Relaxed structures: P-4m2 InGaAs2(100) [zincblende (110)] on Pa-3 MgTe2(110)

3 cells of InGaAs2(100) on 1 of MgTe2(110), with [011] along [001]; the film is strained by −1.5% and −3.0% in the plane and +1.8% along its normal. The learned potential PET-MAD placed the film on the substrate, for up to three pairs of terminations. DFT then relaxed up to 6 Å on each side of the interface, with the rest of the substrate held and the rest of the film rigid, and the same atoms of each slab alone.

The interface (36 As, 18 Ga, 18 In, 18 Mg and 36 Te atoms), relaxed in r2SCAN+rVV10:
126
Lattice="7.0431 0 0 0 9.9604 0 0 0 60.48" pbc="T T F"
Te 4.68 4.923 6.648
Te 4.367 8.888 7.722
Te 2.595 1.087 7.802
Mg 7.023 5.008 8.194
Mg 6.939 0.112 8.281
Te 2.855 5.048 8.751
Te 6.169 2.602 9.284
Mg 3.574 7.519 10.222
Mg 3.378 2.477 10.273
Te 0.875 8.564 10.403
Te 6.234 6.386 10.482
Te 0.774 2.488 11.535
Te 4.297 0.016 11.68
Mg 0 0 12.83
Te 4.319 3.852 12.83
Mg 0 4.98 12.83
Te 2.724 6.108 12.83
Te 2.724 0 13.958
Te 6.246 7.47 14.192
Te 6.246 1.362 15.32
Mg 3.522 2.49 15.32
Te 0.797 3.618 15.32
Mg 3.522 7.47 15.32
Te 0.797 7.47 16.448
Te 4.319 4.98 16.682
Mg 0 0 17.81
Te 2.724 1.128 17.81
Mg 0 4.98 17.81
Te 4.319 8.832 17.81
Te 2.724 4.98 18.938
Te 6.246 2.49 19.172
Mg 3.522 2.49 20.3
Te 6.246 6.342 20.3
Mg 3.522 7.47 20.3
Te 0.797 8.598 20.3
Te 0.797 2.49 21.428
Te 4.319 0 21.662
Mg 0 0 22.79
Te 4.319 3.852 22.79
Mg 0 4.98 22.79
Te 2.724 6.108 22.79
Te 2.784 9.944 23.971
Te 6.245 7.506 24.09
Te 0.903 3.475 25.105
Mg 3.658 2.613 25.336
Mg 3.589 7.294 25.292
Te 6.225 1.334 25.39
Te 0.844 7.721 26.308
Te 4.232 4.965 26.848
Mg 6.888 5.27 26.94
Te 4.101 8.761 27.84
Mg 6.793 9.88 27.976
Te 2.537 1.183 28.108
Te 1.399 4.139 28.99
As 5.617 1.475 30.191
As 0.668 8.232 30.223
In 3.182 7.683 30.334
In 5.866 4.008 30.426
As 3.327 5.071 30.54
In 1.067 0.826 30.693
Ga 4.692 0.948 32.413
Ga 6.878 7.621 32.429
As 4.578 8.465 32.422
As 6.916 5.169 32.531
As 2.431 1.907 32.56
Ga 2.188 4.35 32.604
In 1.091 0.958 34.59
As 5.651 1.676 34.587
In 5.729 4.253 34.631
In 3.379 7.65 34.583
As 0.884 8.337 34.567
As 3.277 5.067 34.659
Ga 4.569 0.961 36.703
As 2.294 1.841 36.705
Ga 2.221 4.281 36.703
As 6.989 5.161 36.705
Ga 6.917 7.602 36.703
As 4.642 8.482 36.705
In 1.042 0.98 38.808
As 5.618 1.723 38.806
In 5.738 4.3 38.808
As 3.271 5.043 38.806
In 3.39 7.62 38.808
As 0.923 8.364 38.806
Ga 4.569 0.961 40.908
As 2.294 1.841 40.91
Ga 2.221 4.281 40.908
As 6.989 5.161 40.91
Ga 6.917 7.602 40.908
As 4.642 8.482 40.91
In 1.042 0.98 43.012
As 5.618 1.723 43.01
In 5.738 4.3 43.012
As 3.271 5.043 43.01
In 3.39 7.62 43.012
As 0.923 8.364 43.01
Ga 4.569 0.961 45.112
As 2.294 1.841 45.114
Ga 2.221 4.281 45.112
As 6.989 5.161 45.114
Ga 6.917 7.602 45.112
As 4.642 8.482 45.114
In 1.042 0.98 47.217
As 5.618 1.723 47.215
In 5.738 4.3 47.217
As 3.271 5.043 47.215
In 3.39 7.62 47.217
As 0.923 8.364 47.215
Ga 4.545 0.958 49.278
Ga 2.197 4.278 49.278
Ga 6.893 7.598 49.278
As 2.259 1.832 49.357
As 6.955 5.152 49.357
As 4.607 8.472 49.357
As 5.632 1.727 51.345
As 3.284 5.047 51.345
As 0.936 8.367 51.345
In 1.073 0.994 51.572
In 5.769 4.314 51.572
In 3.421 7.634 51.572
Ga 4.233 0.743 53.058
Ga 1.885 4.063 53.058
Ga 6.581 7.383 53.058
As 2.173 1.774 53.86
As 6.868 5.094 53.86
As 4.521 8.415 53.86

The strained slab of P-4m2 InGaAs2(100) [zincblende (110)] alone (36 As, 18 Ga and 18 In atoms), relaxed in r2SCAN+rVV10:
72
Lattice="7.0431 0 0 0 9.9604 0 0 0 38.4" pbc="T T F"
As 5.427 1.573 7.368
As 3.079 4.893 7.368
As 0.732 8.213 7.368
In 0.724 0.737 7.99
In 5.419 4.057 7.99
In 3.072 7.377 7.99
Ga 4.604 0.984 9.614
Ga 2.256 4.304 9.614
Ga 6.951 7.625 9.614
As 2.31 1.854 9.678
As 7.006 5.174 9.678
As 4.658 8.495 9.678
In 1.054 0.971 11.792
As 5.613 1.706 11.766
In 5.749 4.292 11.792
As 3.265 5.027 11.766
In 3.401 7.612 11.792
As 0.918 8.347 11.766
Ga 4.58 0.973 13.879
As 2.305 1.853 13.881
Ga 2.232 4.293 13.879
As 7 5.173 13.881
Ga 6.928 7.614 13.879
As 4.652 8.494 13.881
In 1.053 0.992 15.983
As 5.629 1.735 15.982
In 5.748 4.312 15.983
As 3.281 5.055 15.982
In 3.401 7.632 15.983
As 0.933 8.376 15.982
Ga 4.58 0.973 18.084
As 2.305 1.853 18.086
Ga 2.232 4.293 18.084
As 7 5.173 18.086
Ga 6.928 7.614 18.084
As 4.652 8.494 18.086
In 1.053 0.992 20.188
As 5.629 1.735 20.186
In 5.748 4.312 20.188
As 3.281 5.055 20.186
In 3.401 7.632 20.188
As 0.933 8.376 20.186
Ga 4.58 0.973 22.288
As 2.305 1.853 22.29
Ga 2.232 4.293 22.288
As 7 5.173 22.29
Ga 6.928 7.614 22.288
As 4.652 8.494 22.29
In 1.053 0.992 24.393
As 5.629 1.735 24.391
In 5.748 4.312 24.393
As 3.281 5.055 24.391
In 3.401 7.632 24.393
As 0.933 8.376 24.391
Ga 4.556 0.97 26.453
As 2.27 1.844 26.533
Ga 2.208 4.29 26.453
As 6.965 5.164 26.533
Ga 6.903 7.61 26.453
As 4.618 8.484 26.533
As 5.642 1.739 28.521
As 3.295 5.059 28.521
As 0.947 8.379 28.521
In 1.084 1.006 28.748
In 5.779 4.326 28.748
In 3.432 7.646 28.748
Ga 4.244 0.755 30.234
Ga 1.896 4.075 30.234
Ga 6.591 7.395 30.234
As 2.184 1.786 31.036
As 6.879 5.106 31.036
As 4.531 8.427 31.036

The interface (36 As, 18 Ga, 18 In, 18 Mg and 36 Te atoms), relaxed in r2SCAN+rVV10:
126
Lattice="7.0431 0 0 0 9.9604 0 0 0 60.48" pbc="T T F"
Te 4.68 4.923 6.831
Te 4.367 8.888 7.905
Te 2.595 1.087 7.985
Mg 7.023 5.008 8.377
Mg 6.939 0.112 8.464
Te 2.855 5.048 8.934
Te 6.169 2.602 9.467
Mg 3.574 7.519 10.405
Mg 3.378 2.477 10.456
Te 0.875 8.564 10.586
Te 6.234 6.386 10.665
Te 0.774 2.488 11.718
Te 4.297 0.016 11.863
Mg 0 0 13.013
Te 4.319 3.852 13.013
Mg 0 4.98 13.013
Te 2.724 6.108 13.013
Te 2.724 0 14.141
Te 6.246 7.47 14.375
Te 6.246 1.362 15.503
Mg 3.522 2.49 15.503
Te 0.797 3.618 15.503
Mg 3.522 7.47 15.503
Te 0.797 7.47 16.631
Te 4.319 4.98 16.865
Mg 0 0 17.993
Te 2.724 1.128 17.993
Mg 0 4.98 17.993
Te 4.319 8.832 17.993
Te 2.724 4.98 19.121
Te 6.246 2.49 19.355
Mg 3.522 2.49 20.483
Te 6.246 6.342 20.483
Mg 3.522 7.47 20.483
Te 0.797 8.598 20.483
Te 0.797 2.49 21.611
Te 4.319 0 21.845
Mg 0 0 22.973
Te 4.319 3.852 22.973
Mg 0 4.98 22.973
Te 2.724 6.108 22.973
Te 2.731 9.942 24.113
Te 6.253 7.503 24.303
Te 6.289 1.344 25.529
Mg 3.562 2.422 25.451
Te 0.831 3.602 25.466
Mg 3.539 7.46 25.476
Te 4.342 4.925 26.571
Te 0.813 7.61 26.569
Mg 6.875 5.252 27.712
Mg 0.035 0.062 28.078
Te 4.396 8.769 28.059
Te 2.93 1.238 28.23
Te 2.462 4.561 28.651
As 6.312 1.837 30.022
Ga 6.426 4.332 30.172
As 1.23 8.476 30.172
As 4.021 5.345 30.541
Ga 3.531 7.766 30.473
Ga 1.428 0.91 30.69
In 5.148 1.092 32.244
As 0.073 5.059 32.447
In 0.184 7.643 32.392
As 2.66 1.816 32.549
In 2.563 4.401 32.527
As 4.777 8.487 32.463
As 6.226 1.895 34.499
As 1.457 8.551 34.5
Ga 1.468 1.033 34.562
Ga 6.136 4.332 34.565
As 3.876 5.276 34.574
Ga 3.749 7.719 34.56
In 4.963 1.053 36.645
As 2.496 1.796 36.643
In 2.616 4.373 36.645
As 0.149 5.117 36.643
In 0.268 7.693 36.645
As 4.844 8.437 36.643
Ga 1.447 1.034 38.745
As 6.215 1.914 38.747
Ga 6.143 4.355 38.745
As 3.867 5.235 38.747
Ga 3.795 7.675 38.745
As 1.52 8.555 38.747
In 4.963 1.053 40.849
As 2.496 1.796 40.847
In 2.616 4.373 40.849
As 0.149 5.117 40.847
In 0.268 7.693 40.849
As 4.844 8.437 40.847
Ga 1.447 1.034 42.949
Ga 6.143 4.355 42.949
Ga 3.795 7.675 42.949
As 6.215 1.914 42.951
As 3.867 5.235 42.951
As 1.52 8.555 42.951
In 4.963 1.053 45.054
As 2.496 1.796 45.052
In 2.616 4.373 45.054
As 0.149 5.117 45.052
In 0.268 7.693 45.054
As 4.844 8.437 45.052
Ga 1.447 1.034 47.154
As 6.215 1.914 47.156
Ga 6.143 4.355 47.154
As 3.867 5.235 47.156
Ga 3.795 7.675 47.154
As 1.52 8.555 47.156
In 4.961 1.034 49.239
In 2.613 4.354 49.239
In 0.266 7.674 49.239
As 2.482 1.77 49.266
As 0.135 5.09 49.266
As 4.83 8.41 49.266
Ga 1.46 1.043 51.42
As 6.216 1.917 51.356
Ga 6.155 4.363 51.42
As 3.869 5.237 51.356
Ga 3.808 7.683 51.42
As 1.521 8.557 51.356
In 4.622 0.795 53.032
In 2.274 4.115 53.032
In 6.97 7.435 53.032
As 2.288 1.633 53.673
As 6.984 4.954 53.673
As 4.636 8.274 53.673

The strained slab of P-4m2 InGaAs2(100) [zincblende (110)] alone (36 As, 18 Ga and 18 In atoms), relaxed in r2SCAN+rVV10:
72
Lattice="7.0431 0 0 0 9.9604 0 0 0 38.4" pbc="T T F"
As 6.099 1.865 7.367
As 3.751 5.185 7.367
As 1.404 8.505 7.367
Ga 1.117 0.832 8.168
Ga 5.813 4.152 8.168
Ga 3.465 7.472 8.168
In 5.003 1.085 9.651
In 2.655 4.405 9.651
In 0.307 7.725 9.651
As 2.521 1.821 9.88
As 0.173 5.141 9.88
As 4.868 8.461 9.88
Ga 1.428 1.052 11.948
As 6.184 1.926 11.859
Ga 6.124 4.372 11.948
As 3.837 5.246 11.859
Ga 3.776 7.692 11.948
As 1.489 8.566 11.859
In 4.967 1.074 14.008
As 2.5 1.817 14.006
In 2.619 4.394 14.008
As 0.152 5.138 14.006
In 0.271 7.714 14.008
As 4.847 8.458 14.006
Ga 1.451 1.055 16.108
As 6.218 1.935 16.11
Ga 6.146 4.375 16.108
As 3.871 5.255 16.11
Ga 3.798 7.696 16.108
As 1.523 8.576 16.11
In 4.967 1.074 18.213
As 2.5 1.817 18.211
In 2.619 4.394 18.213
As 0.152 5.138 18.211
In 0.271 7.714 18.213
As 4.847 8.458 18.211
Ga 1.451 1.055 20.313
As 6.218 1.935 20.315
Ga 6.146 4.375 20.313
As 3.871 5.255 20.315
Ga 3.798 7.696 20.313
As 1.523 8.576 20.315
In 4.967 1.074 22.417
As 2.5 1.817 22.415
In 2.619 4.394 22.417
As 0.152 5.138 22.415
In 0.271 7.714 22.417
As 4.847 8.458 22.415
Ga 1.451 1.055 24.517
As 6.218 1.935 24.519
Ga 6.146 4.375 24.517
As 3.871 5.255 24.519
Ga 3.798 7.696 24.517
As 1.523 8.576 24.519
In 4.964 1.055 26.603
As 2.486 1.791 26.63
In 2.617 4.375 26.603
As 0.138 5.111 26.63
In 0.269 7.695 26.603
As 4.833 8.431 26.63
As 6.22 1.938 28.719
As 3.872 5.258 28.719
As 1.524 8.578 28.719
Ga 1.463 1.064 28.784
Ga 6.159 4.384 28.784
Ga 3.811 7.704 28.784
In 4.625 0.816 30.395
In 2.278 4.136 30.395
In 6.973 7.456 30.395
As 2.292 1.654 31.037
As 6.987 4.975 31.037
As 4.639 8.295 31.037
